Relaxed structures from a DFT study of these cases:
- S in place of one Rh atom in the top plane of the Rh(110) surface
- S in place of one Rh atom 1.2 Å below the Rh(110) surface
- S in place of one Rh atom 4.0 Å below the Rh(110) surface
- S in place of one Rh atom 5.2 Å below the Rh(110) surface

They can include metastable forms, forms that only their symmetry keeps from distorting, and reference structures, such as a clean host or a free molecule. Many lattices were held, and may come from another functional. Learned potentials proposed many of the starting structures, and made any amorphous part.

A slab (47 Rh and 1 S atoms), relaxed in rev-vdW-DF2 with the first 12 atoms held:
48
Lattice="8.0755 0 0 -2.6918 7.6136 0 0 0 22.9" pbc="T T F"
Rh 5.832 0.634 5.5
Rh 1.346 1.903 5.5
Rh 4.935 3.172 5.5
Rh 0.449 4.441 5.5
Rh 4.038 5.71 5.5
Rh -0.449 6.979 5.5
Rh 0 0 6.846
Rh 3.589 1.269 6.846
Rh -0.897 2.538 6.846
Rh 2.692 3.807 6.846
Rh -1.794 5.076 6.846
Rh 1.794 6.345 6.846
Rh 5.833 0.633 8.139
Rh 1.347 1.903 8.137
Rh 4.935 3.17 8.139
Rh 0.451 4.441 8.14
Rh 4.037 5.709 8.14
Rh -0.449 6.976 8.14
Rh 3.589 1.269 9.531
Rh -0.899 2.539 9.532
Rh 2.693 3.807 9.535
Rh 6.281 5.073 9.527
Rh 1.793 6.343 9.537
Rh -2.688 7.61 9.533
Rh 5.835 0.635 10.814
Rh 1.343 1.905 10.815
Rh 4.931 3.18 10.815
Rh 0.444 4.442 10.81
Rh 4.035 5.714 10.811
Rh -0.446 6.987 10.817
Rh -0.002 0.005 12.171
Rh 3.589 1.265 12.173
Rh 7.179 2.531 12.18
Rh 2.702 3.806 12.179
Rh -1.79 5.065 12.199
Rh 1.786 6.344 12.178
Rh 0.475 4.419 13.542
Rh 5.819 0.631 13.558
Rh 1.356 1.9 13.556
Rh 4.936 3.137 13.553
Rh 4.038 5.693 13.574
Rh -0.44 6.965 13.586
S 6.158 5.418 14.585
Rh 8.05 0.061 14.784
Rh 3.595 1.254 14.778
Rh -0.894 2.541 14.771
Rh 2.676 3.775 14.777
Rh 1.825 6.328 14.774

A slab (47 Rh and 1 S atoms), relaxed in rev-vdW-DF2 with the first 12 atoms held:
48
Lattice="8.0755 0 0 -2.6918 7.6136 0 0 0 22.9" pbc="T T F"
Rh 5.832 0.634 5.5
Rh 1.346 1.903 5.5
Rh 4.935 3.172 5.5
Rh 0.449 4.441 5.5
Rh 4.038 5.71 5.5
Rh -0.449 6.979 5.5
Rh 0 0 6.846
Rh 3.589 1.269 6.846
Rh -0.897 2.538 6.846
Rh 2.692 3.807 6.846
Rh -1.794 5.076 6.846
Rh 1.794 6.345 6.846
Rh 5.829 0.634 8.138
Rh 1.347 1.903 8.139
Rh 4.934 3.171 8.139
Rh 0.453 4.44 8.133
Rh 4.035 5.712 8.142
Rh -0.45 6.982 8.136
Rh 3.587 1.268 9.531
Rh -0.898 2.538 9.53
Rh 2.694 3.809 9.535
Rh -1.79 5.081 9.527
Rh 1.789 6.341 9.53
Rh -2.688 7.613 9.538
Rh 5.831 0.636 10.812
Rh 1.345 1.903 10.811
Rh 4.933 3.172 10.814
Rh 0.446 4.441 10.817
Rh 4.041 5.709 10.814
Rh -0.432 6.98 10.837
Rh 3.583 1.27 12.18
Rh -0.894 2.55 12.172
Rh 2.685 3.805 12.177
Rh 6.273 5.072 12.178
Rh 1.806 6.344 12.164
Rh -2.69 7.607 12.184
Rh 5.814 0.626 13.539
Rh 4.953 3.209 13.531
Rh 4.058 5.693 13.535
Rh 1.35 1.902 13.588
Rh 0.414 4.407 13.561
Rh -0.499 6.983 13.576
Rh 8.003 0.024 14.765
Rh 3.622 1.312 14.77
Rh 7.137 2.479 14.756
Rh 2.743 3.793 14.757
Rh 1.844 6.356 14.808
S -0.248 5.61 15.378

A slab (47 Rh and 1 S atoms), relaxed in rev-vdW-DF2 with the first 12 atoms held:
48
Lattice="8.0755 0 0 -2.6918 7.6136 0 0 0 22.9" pbc="T T F"
Rh 5.832 0.634 5.5
Rh 1.346 1.903 5.5
Rh 4.935 3.172 5.5
Rh 0.449 4.441 5.5
Rh 4.038 5.71 5.5
Rh -0.449 6.979 5.5
Rh 0 0 6.846
Rh 3.589 1.269 6.846
Rh -0.897 2.538 6.846
Rh 2.692 3.807 6.846
Rh -1.794 5.076 6.846
Rh 1.794 6.345 6.846
Rh 5.832 0.635 8.141
Rh 1.347 1.904 8.142
Rh 4.935 3.172 8.13
Rh 0.448 4.44 8.142
Rh 4.038 5.71 8.141
Rh -0.449 6.979 8.138
Rh 0.002 0.003 9.533
Rh 3.579 1.269 9.542
Rh 7.173 2.537 9.535
Rh 2.697 3.808 9.535
Rh -1.785 5.076 9.542
Rh 1.793 6.341 9.533
Rh 5.829 0.635 10.81
Rh 1.345 1.911 10.82
Rh 4.935 3.172 10.837
Rh 0.449 4.434 10.82
Rh 4.041 5.71 10.81
Rh -0.449 6.979 10.825
Rh 0.033 0.014 12.176
Rh 3.618 1.296 12.172
Rh 7.162 2.544 12.182
Rh 2.708 3.8 12.182
Rh 6.252 5.049 12.172
Rh 1.761 6.331 12.176
Rh 5.843 0.601 13.496
Rh 4.027 5.745 13.496
Rh 1.372 1.912 13.581
Rh 0.423 4.433 13.581
Rh -0.449 6.979 13.597
Rh 3.686 1.341 14.731
Rh 7.06 2.522 14.738
Rh 2.81 3.823 14.738
Rh 6.185 5.004 14.73
Rh 1.812 6.347 14.75
Rh 5.366 7.612 14.75
S 4.935 3.172 15.478

A slab (47 Rh and 1 S atoms), relaxed in rev-vdW-DF2 with the first 12 atoms held:
48
Lattice="8.0755 0 0 -2.6918 7.6136 0 0 0 22.9" pbc="T T F"
Rh 5.832 0.634 5.5
Rh 1.346 1.903 5.5
Rh 4.935 3.172 5.5
Rh 0.449 4.441 5.5
Rh 4.038 5.71 5.5
Rh -0.449 6.979 5.5
Rh 0 0 6.846
Rh 3.589 1.269 6.846
Rh -0.897 2.538 6.846
Rh 2.692 3.807 6.846
Rh -1.794 5.076 6.846
Rh 1.794 6.345 6.846
Rh 5.838 0.624 8.135
Rh 1.356 1.906 8.133
Rh 4.931 3.182 8.126
Rh 0.439 4.444 8.143
Rh -0.452 6.977 8.135
Rh 4.03 5.723 8.162
Rh 0.009 0.012 9.546
Rh 3.559 1.275 9.548
Rh -0.876 2.56 9.546
Rh 1.784 6.349 9.546
Rh 2.686 3.837 9.568
Rh 6.261 5.101 9.569
S 5.044 2.872 10.429
Rh 5.829 0.644 10.837
Rh 1.339 1.93 10.838
Rh 0.436 4.468 10.842
Rh 4.031 5.726 10.842
Rh -0.455 6.995 10.831
Rh -0.007 0.028 12.192
Rh 3.564 1.303 12.225
Rh -0.9 2.578 12.229
Rh 2.683 3.835 12.214
Rh 6.266 5.103 12.21
Rh 1.786 6.368 12.194
Rh 5.816 0.672 13.584
Rh 1.34 1.931 13.595
Rh 4.924 3.203 13.619
Rh 0.435 4.472 13.59
Rh 4.03 5.731 13.568
Rh -0.461 7.004 13.586
Rh 8.057 0.021 14.783
Rh 3.558 1.282 14.795
Rh -0.903 2.561 14.802
Rh 2.678 3.835 14.796
Rh -1.783 5.111 14.792
Rh 1.795 6.373 14.787

A slab (47 Rh and 1 S atoms), relaxed in rev-vdW-DF2 with the first 12 atoms held:
48
Lattice="8.0755 0 0 -2.6918 7.6136 0 0 0 22.9" pbc="T T F"
Rh 5.832 0.634 5.5
Rh 1.346 1.903 5.5
Rh 4.935 3.172 5.5
Rh 0.449 4.441 5.5
Rh 4.038 5.71 5.5
Rh -0.449 6.979 5.5
Rh 0 0 6.846
Rh 3.589 1.269 6.846
Rh -0.897 2.538 6.846
Rh 2.692 3.807 6.846
Rh -1.794 5.076 6.846
Rh 1.794 6.345 6.846
Rh 1.354 1.905 8.145
Rh 4.935 3.172 8.088
Rh 0.44 4.44 8.145
Rh -0.449 6.979 8.142
Rh 5.84 0.62 8.154
Rh 4.03 5.725 8.154
Rh 0.01 0.004 9.549
Rh 1.784 6.34 9.549
Rh 3.597 1.267 9.571
Rh 7.174 2.531 9.572
Rh 2.695 3.813 9.571
Rh 6.274 5.077 9.571
S 4.936 3.177 10.367
Rh 5.837 0.622 10.848
Rh 1.347 1.904 10.844
Rh 0.448 4.439 10.845
Rh 4.033 5.721 10.848
Rh -0.448 6.979 10.832
Rh 0.004 0.003 12.199
Rh 3.582 1.27 12.227
Rh -0.892 2.543 12.232
Rh 2.686 3.8 12.233
Rh -1.787 5.073 12.227
Rh 1.791 6.341 12.199
Rh 5.828 0.642 13.577
Rh 1.35 1.902 13.603
Rh 4.935 3.172 13.619
Rh 0.445 4.442 13.603
Rh 4.043 5.701 13.577
Rh -0.449 6.979 13.592
Rh 3.57 1.258 14.799
Rh -0.896 2.533 14.806
Rh 2.69 3.81 14.806
Rh -1.775 5.086 14.8
Rh 1.806 6.348 14.791
Rh 5.372 7.609 14.791

A slab (47 Rh and 1 S atoms), relaxed in rev-vdW-DF2 with the first 12 atoms held:
48
Lattice="8.0755 0 0 -2.6918 7.6136 0 0 0 22.9" pbc="T T F"
Rh 5.832 0.634 5.5
Rh 1.346 1.903 5.5
Rh 4.935 3.172 5.5
Rh 0.449 4.441 5.5
Rh 4.038 5.71 5.5
Rh -0.449 6.979 5.5
Rh 0 0 6.846
Rh 3.589 1.269 6.846
Rh -0.897 2.538 6.846
Rh 2.692 3.807 6.846
Rh -1.794 5.076 6.846
Rh 1.794 6.345 6.846
Rh 5.836 0.631 8.143
Rh 1.335 1.904 8.116
Rh 4.945 3.18 8.113
Rh 0.448 4.443 8.123
Rh 4.034 5.711 8.125
Rh -0.448 6.974 8.142
Rh 3.595 1.252 9.537
Rh -0.891 2.533 9.537
Rh 6.281 5.071 9.533
Rh 1.798 6.334 9.525
Rh 5.386 7.597 9.542
S 2.808 3.49 9.954
Rh 5.851 0.617 10.821
Rh 1.33 1.877 10.822
Rh 4.967 3.159 10.829
Rh 0.458 4.442 10.798
Rh 4.025 5.701 10.793
Rh -0.448 6.954 10.821
Rh 3.604 1.235 12.2
Rh -0.876 2.517 12.203
Rh 2.698 3.787 12.241
Rh 6.282 5.051 12.191
Rh 1.799 6.327 12.168
Rh 5.389 7.583 12.204
Rh 5.838 0.612 13.575
Rh 1.352 1.87 13.589
Rh 4.951 3.145 13.614
Rh 0.459 4.418 13.589
Rh 4.05 5.68 13.567
Rh -0.435 6.951 13.573
Rh 3.593 1.246 14.784
Rh -0.884 2.512 14.786
Rh 2.698 3.789 14.829
Rh -1.782 5.054 14.781
Rh 1.809 6.32 14.773
Rh 5.392 7.582 14.789
